Relaxed structures: P-43m Cu3NbSe4(110) on P-43m Cu3TaSe4(110)

1 cell of Cu3NbSe4(110) on 1 of Cu3TaSe4(110), with [001] along [001]; the film is strained by −0.1% and −0.1% in the plane and +0.1% along its normal. The learned potential PET-MAD placed the film on the substrate, for up to three pairs of terminations. DFT then relaxed up to 6 Å on each side of the interface, with the rest of the substrate held and the rest of the film rigid, and the same atoms of each slab alone.

The interface (33 Cu, 6 Nb, 44 Se and 5 Ta atoms), relaxed in r2SCAN+rVV10:
88
Lattice="5.6194 0 0 0 7.947 0 0 0 57.6" pbc="T T F"
Se 4.286 4.203 6.94
Cu 3.056 6.09 7.437
Se 1.407 2.013 8.889
Ta 2.814 3.965 8.905
Cu 0.009 3.996 8.957
Se 1.389 6.023 9.052
Se 4.221 0.001 10.93
Cu 2.747 1.962 10.909
Se 4.204 3.929 10.921
Cu 2.856 5.931 10.978
Cu 0 0 12.925
Ta 2.81 0 12.925
Se 1.397 1.998 12.925
Se 1.397 5.949 12.925
Se 4.222 0 14.922
Cu 2.81 1.987 14.912
Se 4.222 3.973 14.901
Cu 2.81 5.96 14.912
Se 1.397 1.976 16.898
Cu 0 3.973 16.898
Ta 2.81 3.973 16.898
Se 1.397 5.971 16.898
Se 4.222 0 18.874
Cu 2.81 1.987 18.885
Se 4.222 3.973 18.896
Cu 2.81 5.96 18.885
Cu 0 0 20.872
Ta 2.81 0 20.872
Se 1.397 1.998 20.872
Se 1.397 5.949 20.872
Cu 2.816 1.984 22.85
Se 4.227 3.969 22.838
Cu 2.814 5.956 22.85
Se 4.223 7.943 22.867
Se 1.401 1.97 24.83
Cu 0.001 3.963 24.838
Ta 2.811 3.967 24.83
Se 1.393 5.961 24.829
Cu 2.817 1.976 26.806
Se 4.221 3.965 26.827
Cu 2.812 5.949 26.802
Se 4.227 7.934 26.79
Se 1.392 1.981 28.782
Se 1.397 5.936 28.785
Cu 0.002 7.931 28.791
Nb 2.809 7.934 28.784
Se 4.227 3.954 30.74
Cu 2.808 1.972 30.76
Cu 2.821 5.943 30.758
Se 4.221 7.933 30.783
Se 1.39 1.966 32.739
Nb 2.814 3.955 32.737
Cu 5.618 3.96 32.737
Se 1.399 5.95 32.734
Cu 2.811 1.967 34.725
Se 4.224 3.956 34.74
Cu 2.807 5.942 34.728
Se 4.225 7.928 34.714
Se 1.399 1.976 36.714
Se 1.39 5.939 36.719
Nb 2.814 7.929 36.717
Cu 5.618 7.933 36.717
Cu 2.807 1.969 38.708
Se 4.225 3.954 38.694
Cu 2.811 5.941 38.705
Se 4.224 7.93 38.72
Se 1.39 1.966 40.699
Nb 2.814 3.955 40.697
Cu 5.618 3.96 40.697
Se 1.399 5.95 40.694
Cu 2.811 1.967 42.684
Se 4.224 3.956 42.7
Cu 2.807 5.942 42.688
Se 4.225 7.928 42.674
Se 1.399 1.976 44.674
Se 1.39 5.939 44.679
Nb 2.814 7.929 44.677
Cu 5.618 7.933 44.677
Cu 2.848 5.914 46.63
Cu 2.751 1.951 46.695
Se 4.2 3.911 46.676
Se 4.224 7.93 46.675
Cu 0.002 3.985 48.64
Se 1.38 6.009 48.551
Se 1.388 1.996 48.692
Nb 2.805 3.942 48.69
Cu 3.04 6.06 50.174
Se 4.289 4.186 50.66

The strained slab of P-43m Cu3NbSe4(110) alone (18 Cu, 6 Nb and 24 Se atoms), relaxed in r2SCAN+rVV10:
48
Lattice="5.6194 0 0 0 7.947 0 0 0 38.4" pbc="T T F"
Se 4.285 0.194 7.249
Cu 3.001 2.058 7.691
Se 1.393 5.977 9.216
Nb 2.819 7.923 9.229
Cu 0.008 0.029 9.266
Se 1.39 2.044 9.355
Se 4.224 3.956 11.23
Cu 2.765 5.934 11.209
Se 4.22 7.892 11.25
Cu 2.849 1.932 11.274
Se 1.39 1.966 13.231
Nb 2.814 3.955 13.229
Cu 5.618 3.96 13.23
Se 1.399 5.95 13.227
Cu 2.811 1.967 15.217
Se 4.224 3.956 15.232
Cu 2.807 5.942 15.221
Se 4.225 7.928 15.206
Se 1.399 1.976 17.207
Se 1.39 5.939 17.211
Nb 2.814 7.929 17.209
Cu 5.618 7.933 17.209
Cu 2.807 1.969 19.201
Se 4.225 3.954 19.186
Cu 2.811 5.941 19.197
Se 4.224 7.93 19.212
Se 1.39 1.966 21.191
Nb 2.814 3.955 21.189
Cu 5.618 3.96 21.189
Se 1.399 5.95 21.186
Cu 2.811 1.967 23.177
Se 4.224 3.956 23.192
Cu 2.807 5.942 23.18
Se 4.225 7.928 23.166
Se 1.399 1.976 25.166
Se 1.39 5.939 25.171
Nb 2.814 7.929 25.169
Cu 5.618 7.933 25.169
Cu 2.848 5.914 27.123
Cu 2.751 1.951 27.187
Se 4.2 3.911 27.168
Se 4.224 7.93 27.167
Se 1.38 6.009 29.043
Cu 0.002 3.985 29.132
Se 1.388 1.996 29.184
Nb 2.805 3.942 29.183
Cu 3.04 6.06 30.666
Se 4.289 4.186 31.152
